Relaxed structures from a DFT study of the reaction AsH2C(CH3)3(g) → AsHC(CH3)3* + H* (dissociative adsorption; AsHC(CH3)3 goes to the Si atom and H to the Ge atom) at the two atoms of one dimer (bare Si and bare Ge) on clean Si(001)-2×1

They can include metastable forms and reference structures, such as a clean host or a free molecule. Learned potentials proposed many of the starting structures, and made any amorphous part.

A slab (GeH32Si111), relaxed in r2SCAN+rVV10 with the first 64 atoms held:
144
Lattice="15.3748 0 0 0 15.3748 0 0 0 22.5" pbc="T T F"
H 1.922 0.789 6
H 5.766 0.789 6
H 9.609 0.789 6
H 13.453 0.789 6
H 1.922 3.055 6
H 5.766 3.055 6
H 9.609 3.055 6
H 13.453 3.055 6
H 1.922 4.633 6
H 5.766 4.633 6
H 9.609 4.633 6
H 13.453 4.633 6
H 1.922 6.899 6
H 5.766 6.899 6
H 9.609 6.899 6
H 13.453 6.899 6
H 1.922 8.476 6
H 5.766 8.476 6
H 9.609 8.476 6
H 13.453 8.476 6
H 1.922 10.742 6
H 5.766 10.742 6
H 9.609 10.742 6
H 13.453 10.742 6
H 1.922 12.32 6
H 5.766 12.32 6
H 9.609 12.32 6
H 13.453 12.32 6
H 1.922 14.586 6
H 5.766 14.586 6
H 9.609 14.586 6
H 13.453 14.586 6
Si 1.922 1.922 6.968
Si 5.766 1.922 6.968
Si 9.609 1.922 6.968
Si 13.453 1.922 6.968
Si 1.922 5.766 6.968
Si 5.766 5.766 6.968
Si 9.609 5.766 6.968
Si 13.453 5.766 6.968
Si 1.922 9.609 6.968
Si 5.766 9.609 6.968
Si 9.609 9.609 6.968
Si 13.453 9.609 6.968
Si 1.922 13.453 6.968
Si 5.766 13.453 6.968
Si 9.609 13.453 6.968
Si 13.453 13.453 6.968
Si 0 1.922 8.327
Si 3.844 1.922 8.327
Si 7.687 1.922 8.327
Si 11.531 1.922 8.327
Si 0 5.766 8.327
Si 3.844 5.766 8.327
Si 7.687 5.766 8.327
Si 11.531 5.766 8.327
Si 0 9.609 8.327
Si 3.844 9.609 8.327
Si 7.687 9.609 8.327
Si 11.531 9.609 8.327
Si 0 13.453 8.327
Si 3.844 13.453 8.327
Si 7.687 13.453 8.327
Si 11.531 13.453 8.327
Si 3.911 0 9.682
Si 7.67 0 9.686
Si 11.595 0 9.681
Si 15.361 0 9.684
Si 3.86 3.843 9.685
Si 7.624 3.845 9.685
Si 11.543 3.845 9.688
Si 15.311 3.843 9.68
Si 3.908 7.687 9.68
Si 7.669 7.687 9.685
Si 11.595 7.687 9.681
Si 15.359 7.687 9.684
Si 3.86 11.532 9.685
Si 7.624 11.53 9.685
Si 11.543 11.529 9.688
Si 15.311 11.532 9.68
Si 1.956 0 10.939
Si 9.641 0 10.938
Si 1.89 3.843 10.939
Si 1.954 7.688 10.938
Si 9.64 7.687 10.937
Si 1.89 11.532 10.939
Si 9.576 3.852 10.953
Si 9.576 11.522 10.952
Si 5.795 0 11.144
Si 13.483 0 11.138
Si 5.736 3.841 11.142
Si 13.426 3.843 11.137
Si 5.792 7.687 11.14
Si 13.482 7.687 11.14
Si 5.736 11.534 11.142
Si 13.426 11.532 11.137
Si 1.921 1.921 12.267
Si 9.612 1.921 12.269
Si 1.921 5.766 12.264
Si 9.615 5.779 12.28
Si 1.921 9.609 12.265
Si 9.615 9.595 12.281
Si 1.921 13.454 12.267
Si 9.612 13.453 12.268
Si 13.454 1.921 12.545
Si 5.76 5.765 12.546
Si 13.452 5.762 12.544
Si 5.76 9.61 12.545
Si 13.452 9.613 12.543
Si 13.454 13.453 12.545
Si 5.765 1.921 12.554
Si 5.765 13.453 12.555
Si 3.736 1.815 13.804
Si 11.429 1.812 13.803
Si 0.105 2.027 13.801
Si 7.795 2.026 13.804
Si 0.104 5.658 13.798
Si 7.782 5.668 13.802
Si 3.734 5.872 13.801
Si 11.436 5.872 13.81
Si 3.735 9.505 13.802
Si 11.436 9.504 13.81
Si 0.104 9.716 13.798
Si 7.782 9.705 13.802
Si 0.105 13.347 13.801
Si 7.796 13.347 13.803
Si 3.736 13.561 13.804
Si 11.429 13.565 13.803
Si 0.987 0 14.54
Si 8.686 -0.001 14.54
Si 2.843 3.844 14.531
Si 10.551 3.845 14.523
Si 0.988 7.687 14.533
Si 2.843 11.533 14.532
Si 10.551 11.531 14.522
Si 8.653 7.687 14.563
Si 8.328 3.848 15.249
Si 8.328 11.525 15.249
Si 3.213 0.001 15.263
Si 10.91 0.001 15.265
Si 0.621 3.844 15.259
Si 3.213 7.688 15.258
Si 0.621 11.53 15.259
Ge 10.95 7.688 15.411

A slab (GeH32Si111), relaxed in r2SCAN+rVV10 with the first 64 atoms held:
144
Lattice="15.3748 0 0 0 15.3748 0 0 0 27.5" pbc="T T F"
H 1.922 0.789 6
H 5.766 0.789 6
H 9.609 0.789 6
H 13.453 0.789 6
H 1.922 3.055 6
H 5.766 3.055 6
H 9.609 3.055 6
H 13.453 3.055 6
H 1.922 4.633 6
H 5.766 4.633 6
H 9.609 4.633 6
H 13.453 4.633 6
H 1.922 6.899 6
H 5.766 6.899 6
H 9.609 6.899 6
H 13.453 6.899 6
H 1.922 8.476 6
H 5.766 8.476 6
H 9.609 8.476 6
H 13.453 8.476 6
H 1.922 10.742 6
H 5.766 10.742 6
H 9.609 10.742 6
H 13.453 10.742 6
H 1.922 12.32 6
H 5.766 12.32 6
H 9.609 12.32 6
H 13.453 12.32 6
H 1.922 14.586 6
H 5.766 14.586 6
H 9.609 14.586 6
H 13.453 14.586 6
Si 1.922 1.922 6.968
Si 5.766 1.922 6.968
Si 9.609 1.922 6.968
Si 13.453 1.922 6.968
Si 1.922 5.766 6.968
Si 5.766 5.766 6.968
Si 9.609 5.766 6.968
Si 13.453 5.766 6.968
Si 1.922 9.609 6.968
Si 5.766 9.609 6.968
Si 9.609 9.609 6.968
Si 13.453 9.609 6.968
Si 1.922 13.453 6.968
Si 5.766 13.453 6.968
Si 9.609 13.453 6.968
Si 13.453 13.453 6.968
Si 0 1.922 8.327
Si 3.844 1.922 8.327
Si 7.687 1.922 8.327
Si 11.531 1.922 8.327
Si 0 5.766 8.327
Si 3.844 5.766 8.327
Si 7.687 5.766 8.327
Si 11.531 5.766 8.327
Si 0 9.609 8.327
Si 3.844 9.609 8.327
Si 7.687 9.609 8.327
Si 11.531 9.609 8.327
Si 0 13.453 8.327
Si 3.844 13.453 8.327
Si 7.687 13.453 8.327
Si 11.531 13.453 8.327
Si 3.909 0 9.681
Si 7.672 0 9.685
Si 11.597 0 9.681
Si 15.36 0 9.685
Si 3.859 3.843 9.684
Si 7.625 3.845 9.685
Si 11.545 3.845 9.689
Si 15.31 3.843 9.68
Si 3.906 7.687 9.68
Si 7.671 7.687 9.684
Si 11.597 7.687 9.681
Si 15.358 7.688 9.685
Si 3.859 11.532 9.684
Si 7.626 11.53 9.684
Si 11.545 11.529 9.688
Si 15.311 11.532 9.68
Si 1.955 0 10.939
Si 1.89 3.844 10.939
Si 1.953 7.689 10.938
Si 9.641 7.686 10.937
Si 1.889 11.533 10.939
Si 9.643 15.373 10.938
Si 9.576 3.85 10.953
Si 9.577 11.52 10.951
Si 5.795 0 11.141
Si 13.483 0.001 11.141
Si 5.735 3.842 11.139
Si 13.426 3.842 11.139
Si 5.791 7.688 11.137
Si 13.482 7.688 11.143
Si 5.736 11.533 11.139
Si 13.426 11.533 11.139
Si 1.922 1.923 12.266
Si 9.612 1.919 12.27
Si 1.921 5.767 12.263
Si 9.616 5.778 12.281
Si 1.921 9.611 12.266
Si 9.617 9.593 12.28
Si 1.922 13.454 12.267
Si 9.614 13.451 12.267
Si 5.765 1.922 12.55
Si 13.454 1.921 12.55
Si 5.759 5.766 12.543
Si 13.453 5.762 12.547
Si 5.76 9.609 12.542
Si 13.453 9.614 12.547
Si 5.766 13.454 12.55
Si 13.454 13.454 12.55
Si 3.737 1.814 13.803
Si 11.428 1.813 13.805
Si 0.107 2.027 13.802
Si 7.793 2.029 13.803
Si 0.107 5.657 13.799
Si 7.781 5.671 13.8
Si 3.734 5.873 13.799
Si 11.437 5.873 13.812
Si 3.737 9.503 13.8
Si 11.435 9.507 13.811
Si 0.105 9.717 13.801
Si 7.782 9.705 13.799
Si 0.108 13.345 13.804
Si 7.796 13.347 13.798
Si 3.739 13.561 13.802
Si 11.427 13.565 13.805
Si 0.994 -0.001 14.538
Si 8.679 0.002 14.538
Si 2.851 3.844 14.535
Si 10.546 3.847 14.521
Si 0.99 7.688 14.532
Si 2.853 11.532 14.535
Si 10.544 11.533 14.523
Si 8.652 7.688 14.562
Si 8.322 3.851 15.248
Si 8.321 11.526 15.246
Si 3.218 0 15.262
Si 10.902 0.002 15.263
Si 0.627 3.844 15.258
Si 3.214 7.688 15.257
Si 0.63 11.53 15.262
Ge 10.95 7.69 15.413

A slab (AsC4GeH43Si111), relaxed in r2SCAN+rVV10 with the first 64 atoms held:
160
Lattice="15.3748 0 0 0 15.3748 0 0 0 27.5" pbc="T T F"
H 1.922 0.789 6
H 5.766 0.789 6
H 9.609 0.789 6
H 13.453 0.789 6
H 1.922 3.055 6
H 5.766 3.055 6
H 9.609 3.055 6
H 13.453 3.055 6
H 1.922 4.633 6
H 5.766 4.633 6
H 9.609 4.633 6
H 13.453 4.633 6
H 1.922 6.899 6
H 5.766 6.899 6
H 9.609 6.899 6
H 13.453 6.899 6
H 1.922 8.476 6
H 5.766 8.476 6
H 9.609 8.476 6
H 13.453 8.476 6
H 1.922 10.742 6
H 5.766 10.742 6
H 9.609 10.742 6
H 13.453 10.742 6
H 1.922 12.32 6
H 5.766 12.32 6
H 9.609 12.32 6
H 13.453 12.32 6
H 1.922 14.586 6
H 5.766 14.586 6
H 9.609 14.586 6
H 13.453 14.586 6
Si 1.922 1.922 6.968
Si 5.766 1.922 6.968
Si 9.609 1.922 6.968
Si 13.453 1.922 6.968
Si 1.922 5.766 6.968
Si 5.766 5.766 6.968
Si 9.609 5.766 6.968
Si 13.453 5.766 6.968
Si 1.922 9.609 6.968
Si 5.766 9.609 6.968
Si 9.609 9.609 6.968
Si 13.453 9.609 6.968
Si 1.922 13.453 6.968
Si 5.766 13.453 6.968
Si 9.609 13.453 6.968
Si 13.453 13.453 6.968
Si 0 1.922 8.327
Si 3.844 1.922 8.327
Si 7.687 1.922 8.327
Si 11.531 1.922 8.327
Si 0 5.766 8.327
Si 3.844 5.766 8.327
Si 7.687 5.766 8.327
Si 11.531 5.766 8.327
Si 0 9.609 8.327
Si 3.844 9.609 8.327
Si 7.687 9.609 8.327
Si 11.531 9.609 8.327
Si 0 13.453 8.327
Si 3.844 13.453 8.327
Si 7.687 13.453 8.327
Si 11.531 13.453 8.327
Si 3.908 -0.001 9.681
Si 7.672 0 9.684
Si 11.596 -0.001 9.679
Si 15.359 0 9.684
Si 3.861 3.844 9.686
Si 7.631 3.845 9.688
Si 11.544 3.844 9.686
Si 15.309 3.844 9.683
Si 3.908 7.687 9.68
Si 7.672 7.687 9.684
Si 11.594 7.686 9.68
Si 15.354 7.687 9.686
Si 3.861 11.532 9.685
Si 7.631 11.53 9.686
Si 11.547 11.533 9.684
Si 15.308 11.531 9.682
Si 1.954 0 10.94
Si 1.89 3.845 10.942
Si 1.952 7.687 10.935
Si 9.641 7.684 10.938
Si 1.89 11.532 10.939
Si 9.641 15.372 10.937
Si 9.584 3.856 10.959
Si 9.587 11.525 10.951
Si 5.793 -0.001 11.139
Si 13.482 -0.001 11.139
Si 5.738 3.842 11.141
Si 13.421 3.847 11.14
Si 5.791 7.686 11.137
Si 13.477 7.689 11.143
Si 5.739 11.533 11.139
Si 13.422 11.53 11.14
Si 1.921 1.922 12.268
Si 9.618 1.917 12.263
Si 1.918 5.77 12.269
Si 9.604 5.778 12.284
Si 1.917 9.607 12.263
Si 9.619 9.6 12.263
Si 1.92 13.453 12.268
Si 9.612 13.455 12.269
Si 5.763 1.918 12.548
Si 13.449 1.921 12.544
Si 5.766 5.764 12.548
Si 5.771 9.61 12.54
Si 13.432 9.611 12.549
Si 13.446 13.452 12.548
Si 13.432 5.767 12.551
Si 5.765 13.455 12.55
Si 3.736 1.818 13.805
Si 11.429 1.805 13.803
Si 0.1 2.028 13.798
Si 7.796 2.007 13.79
Si 0.091 5.657 13.796
Si 7.8 5.686 13.782
Si 3.739 5.877 13.802
Si 11.415 5.89 13.824
Si 3.739 9.511 13.789
Si 11.412 9.494 13.819
Si 0.093 9.719 13.792
Si 7.819 9.682 13.751
Si 0.1 13.342 13.8
Si 7.792 13.344 13.804
Si 3.736 13.567 13.805
Si 11.423 13.564 13.81
Si 2.849 3.849 14.534
Si 10.557 3.846 14.497
Si 0.963 7.688 14.533
Si 2.847 11.537 14.527
Si 10.535 11.528 14.509
Si 0.977 15.373 14.536
Si 8.692 15.364 14.54
Si 8.475 7.685 14.831
Si 8.34 3.839 15.193
Si 3.196 7.7 15.248
Si 8.313 11.506 15.216
Si 3.201 0.004 15.263
Si 10.915 0 15.272
Si 0.624 3.845 15.256
Si 0.625 11.527 15.258
Ge 10.915 7.692 15.45
H 5.779 8.453 16.475
H 6.301 5.088 16.824
As 7.169 7.987 16.836
H 4.908 6.059 17.359
H 7.678 9.186 17.586
C 5.854 5.61 17.673
H 8.604 5.5 17.848
C 6.802 6.648 18.262
H 5.636 4.86 18.439
C 8.132 6.033 18.676
H 8.83 6.783 19.055
H 5.215 7.886 19.1
C 6.143 7.402 19.411
H 7.951 5.309 19.476
H 6.806 8.153 19.843
H 5.893 6.684 20.198

A slab (AsC4GeH43Si111), relaxed in r2SCAN+rVV10 with the first 64 atoms held:
160
Lattice="15.3748 0 0 0 15.3748 0 0 0 27.5" pbc="T T F"
H 1.922 0.789 6
H 5.766 0.789 6
H 9.609 0.789 6
H 13.453 0.789 6
H 1.922 3.055 6
H 5.766 3.055 6
H 9.609 3.055 6
H 13.453 3.055 6
H 1.922 4.633 6
H 5.766 4.633 6
H 9.609 4.633 6
H 13.453 4.633 6
H 1.922 6.899 6
H 5.766 6.899 6
H 9.609 6.899 6
H 13.453 6.899 6
H 1.922 8.476 6
H 5.766 8.476 6
H 9.609 8.476 6
H 13.453 8.476 6
H 1.922 10.742 6
H 5.766 10.742 6
H 9.609 10.742 6
H 13.453 10.742 6
H 1.922 12.32 6
H 5.766 12.32 6
H 9.609 12.32 6
H 13.453 12.32 6
H 1.922 14.586 6
H 5.766 14.586 6
H 9.609 14.586 6
H 13.453 14.586 6
Si 1.922 1.922 6.968
Si 5.766 1.922 6.968
Si 9.609 1.922 6.968
Si 13.453 1.922 6.968
Si 1.922 5.766 6.968
Si 5.766 5.766 6.968
Si 9.609 5.766 6.968
Si 13.453 5.766 6.968
Si 1.922 9.609 6.968
Si 5.766 9.609 6.968
Si 9.609 9.609 6.968
Si 13.453 9.609 6.968
Si 1.922 13.453 6.968
Si 5.766 13.453 6.968
Si 9.609 13.453 6.968
Si 13.453 13.453 6.968
Si 0 1.922 8.327
Si 3.844 1.922 8.327
Si 7.687 1.922 8.327
Si 11.531 1.922 8.327
Si 0 5.766 8.327
Si 3.844 5.766 8.327
Si 7.687 5.766 8.327
Si 11.531 5.766 8.327
Si 0 9.609 8.327
Si 3.844 9.609 8.327
Si 7.687 9.609 8.327
Si 11.531 9.609 8.327
Si 0 13.453 8.327
Si 3.844 13.453 8.327
Si 7.687 13.453 8.327
Si 11.531 13.453 8.327
Si 3.909 0 9.681
Si 7.673 0 9.685
Si 11.592 0 9.685
Si 15.355 0 9.686
Si 3.861 3.843 9.685
Si 7.631 3.844 9.685
Si 11.548 3.842 9.685
Si 15.309 3.843 9.682
Si 3.908 7.687 9.68
Si 7.671 7.687 9.683
Si 11.594 7.687 9.68
Si 15.354 7.687 9.686
Si 3.861 11.531 9.685
Si 7.631 11.53 9.685
Si 11.548 11.533 9.685
Si 15.309 11.532 9.682
Si 1.953 0 10.937
Si 9.638 0 10.949
Si 1.889 3.844 10.939
Si 9.586 3.848 10.95
Si 1.952 7.687 10.936
Si 9.64 7.687 10.936
Si 1.89 11.532 10.939
Si 9.586 11.526 10.95
Si 5.795 0 11.139
Si 13.478 0 11.145
Si 5.739 3.844 11.138
Si 13.424 3.842 11.141
Si 5.791 7.688 11.137
Si 13.477 7.688 11.143
Si 5.739 11.531 11.138
Si 13.424 11.533 11.141
Si 1.92 1.921 12.266
Si 9.606 1.923 12.276
Si 1.919 5.767 12.265
Si 9.608 5.771 12.263
Si 1.919 9.608 12.265
Si 9.607 9.603 12.264
Si 1.92 13.454 12.265
Si 9.606 13.451 12.275
Si 5.767 1.922 12.546
Si 5.771 5.765 12.543
Si 13.439 5.762 12.548
Si 5.772 9.61 12.543
Si 13.438 9.613 12.547
Si 5.767 13.453 12.546
Si 13.445 1.922 12.555
Si 13.445 13.453 12.555
Si 3.74 1.815 13.798
Si 11.418 1.814 13.817
Si 0.103 2.025 13.802
Si 7.786 2.031 13.81
Si 0.098 5.658 13.797
Si 7.813 5.686 13.764
Si 3.742 5.872 13.794
Si 11.414 5.872 13.804
Si 3.742 9.506 13.792
Si 11.414 9.503 13.804
Si 0.097 9.716 13.796
Si 7.813 9.687 13.767
Si 0.104 13.349 13.801
Si 7.786 13.341 13.809
Si 3.74 13.563 13.798
Si 11.417 13.561 13.816
Si 0.999 0 14.535
Si 8.663 -0.001 14.545
Si 2.855 3.844 14.528
Si 10.529 3.849 14.517
Si 0.977 7.687 14.534
Si 2.856 11.534 14.528
Si 10.528 11.527 14.516
Si 8.488 7.685 14.815
Si 8.305 3.869 15.234
Si 3.208 7.69 15.247
Si 8.305 11.505 15.237
Si 3.224 0.001 15.262
Si 10.885 0 15.267
Si 0.633 3.845 15.253
Si 0.633 11.53 15.252
Ge 10.932 7.688 15.405
As 7.249 7.675 16.887
H 6.296 6.516 16.975
H 6.286 8.824 16.983
H 9.805 6.443 17.941
H 9.756 8.975 17.944
H 8.45 5.513 18.605
H 8.379 9.85 18.636
C 9.033 6.43 18.713
C 8.159 7.677 18.655
C 8.993 8.951 18.724
H 9.533 6.399 19.686
H 6.476 6.749 19.684
C 7.082 7.655 19.732
H 6.423 8.522 19.671
H 9.503 8.984 19.691
H 7.57 7.676 20.712

A slab (AsC4GeH43Si111), relaxed in r2SCAN+rVV10 with the first 64 atoms held:
160
Lattice="15.3748 0 0 0 15.3748 0 0 0 27.5" pbc="T T F"
H 1.922 0.789 6
H 5.766 0.789 6
H 9.609 0.789 6
H 13.453 0.789 6
H 1.922 3.055 6
H 5.766 3.055 6
H 9.609 3.055 6
H 13.453 3.055 6
H 1.922 4.633 6
H 5.766 4.633 6
H 9.609 4.633 6
H 13.453 4.633 6
H 1.922 6.899 6
H 5.766 6.899 6
H 9.609 6.899 6
H 13.453 6.899 6
H 1.922 8.476 6
H 5.766 8.476 6
H 9.609 8.476 6
H 13.453 8.476 6
H 1.922 10.742 6
H 5.766 10.742 6
H 9.609 10.742 6
H 13.453 10.742 6
H 1.922 12.32 6
H 5.766 12.32 6
H 9.609 12.32 6
H 13.453 12.32 6
H 1.922 14.586 6
H 5.766 14.586 6
H 9.609 14.586 6
H 13.453 14.586 6
Si 1.922 1.922 6.968
Si 5.766 1.922 6.968
Si 9.609 1.922 6.968
Si 13.453 1.922 6.968
Si 1.922 5.766 6.968
Si 5.766 5.766 6.968
Si 9.609 5.766 6.968
Si 13.453 5.766 6.968
Si 1.922 9.609 6.968
Si 5.766 9.609 6.968
Si 9.609 9.609 6.968
Si 13.453 9.609 6.968
Si 1.922 13.453 6.968
Si 5.766 13.453 6.968
Si 9.609 13.453 6.968
Si 13.453 13.453 6.968
Si 0 1.922 8.327
Si 3.844 1.922 8.327
Si 7.687 1.922 8.327
Si 11.531 1.922 8.327
Si 0 5.766 8.327
Si 3.844 5.766 8.327
Si 7.687 5.766 8.327
Si 11.531 5.766 8.327
Si 0 9.609 8.327
Si 3.844 9.609 8.327
Si 7.687 9.609 8.327
Si 11.531 9.609 8.327
Si 0 13.453 8.327
Si 3.844 13.453 8.327
Si 7.687 13.453 8.327
Si 11.531 13.453 8.327
Si 3.907 0 9.681
Si 7.672 0 9.682
Si 11.595 0 9.68
Si 15.357 0 9.689
Si 3.869 3.842 9.684
Si 7.634 3.843 9.69
Si 11.54 3.842 9.688
Si 15.313 3.842 9.68
Si 3.91 7.687 9.678
Si 7.662 7.687 9.68
Si 11.581 7.687 9.679
Si 15.356 7.687 9.686
Si 3.869 11.532 9.684
Si 7.633 11.531 9.69
Si 11.54 11.532 9.688
Si 15.313 11.533 9.68
Si 1.955 0 10.944
Si 9.641 0 10.934
Si 1.896 3.841 10.933
Si 1.955 7.688 10.935
Si 9.627 7.687 10.938
Si 1.896 11.534 10.933
Si 9.584 3.846 10.969
Si 9.584 11.528 10.968
Si 5.793 0 11.137
Si 13.477 0.001 11.145
Si 5.743 3.849 11.146
Si 13.423 3.834 11.133
Si 5.787 7.688 11.141
Si 13.469 7.688 11.133
Si 5.743 11.526 11.146
Si 13.423 11.541 11.133
Si 1.922 1.925 12.268
Si 9.613 1.909 12.276
Si 1.93 5.762 12.257
Si 9.554 5.779 12.275
Si 1.93 9.613 12.258
Si 9.554 9.596 12.275
Si 1.922 13.45 12.267
Si 9.614 13.465 12.275
Si 5.766 1.919 12.545
Si 13.466 5.76 12.531
Si 13.465 9.615 12.53
Si 5.767 13.456 12.545
Si 13.443 1.922 12.558
Si 5.786 5.768 12.554
Si 5.786 9.607 12.554
Si 13.443 13.454 12.558
Si 3.741 1.82 13.802
Si 11.42 1.786 13.824
Si 0.103 2.03 13.8
Si 7.788 2.01 13.804
Si 0.116 5.651 13.785
Si 7.796 5.809 13.826
Si 11.421 5.752 13.75
Si 3.748 5.874 13.792
Si 3.748 9.503 13.791
Si 7.797 9.566 13.827
Si 11.421 9.624 13.751
Si 0.115 9.723 13.785
Si 0.103 13.345 13.8
Si 7.79 13.362 13.804
Si 3.741 13.558 13.802
Si 11.419 13.589 13.824
Si 0.983 0 14.535
Si 10.477 3.783 14.532
Si 2.86 3.85 14.533
Si 0.992 7.687 14.511
Si 2.861 11.527 14.532
Si 10.475 11.593 14.533
Si 8.69 -0.001 14.554
Ge 10.498 7.688 14.86
Si 8.27 3.883 15.172
Si 3.208 7.689 15.245
Si 8.269 11.491 15.177
Si 3.206 0.001 15.251
Si 10.916 0 15.311
Si 0.63 3.846 15.258
Si 8.084 7.687 15.267
Si 0.631 11.529 15.256
H 13.759 6.422 16.174
H 13.743 8.987 16.174
As 11.282 7.688 17.228
C 13.822 6.446 17.265
C 13.805 8.963 17.265
H 14.884 6.43 17.531
H 14.866 8.994 17.532
H 13.371 5.531 17.655
H 13.341 9.872 17.655
C 13.173 7.7 17.837
H 10.666 6.534 17.97
H 10.652 8.832 17.973
C 13.198 7.699 19.36
H 14.24 7.707 19.695
H 12.723 6.809 19.775
H 12.71 8.583 19.776
